Relaxed crystal structures

TlIrS2 (R-3m), relaxed in r2SCAN:
{"group": "R-3m", "cell": {"a": 3.677, "c": 21.03}, "sites": [["Tl", "3a", 0, 0, 0], ["Ir", "3b", 0, 0, 0.5], ["S", "6c", 0, 0, 0.2204]]}

BaIr2S4 (P21/m), relaxed in r2SCAN:
{"group": "P2_1/m", "cell": {"a": 6.325, "b": 7.286, "c": 7.152, "beta": 106.88}, "sites": [["Ba", "2e", 0.6952, 0.25, 0.5122], ["Ir", "2a", 0, 0, 0], ["Ir", "2e", 0.5055, 0.25, 0.0015], ["S", "4f", 0.3884, 0.0017, 0.1668], ["S", "2e", 0.8968, 0.25, 0.1704], ["S", "2e", 0.1209, 0.25, 0.8328]]}

SrIr2S4 (P21/m), relaxed in r2SCANh:
{"group": "P2_1/m", "cell": {"a": 6.273, "b": 7.23, "c": 6.868, "beta": 107.46}, "sites": [["Sr", "2e", 0.6899, 0.25, 0.5098], ["Ir", "2a", 0, 0, 0], ["Ir", "2e", 0.5033, 0.25, -0.0003], ["S", "4f", 0.3911, 0.001, 0.1765], ["S", "2e", 0.8959, 0.25, 0.1785], ["S", "2e", 0.1129, 0.25, 0.822]]}
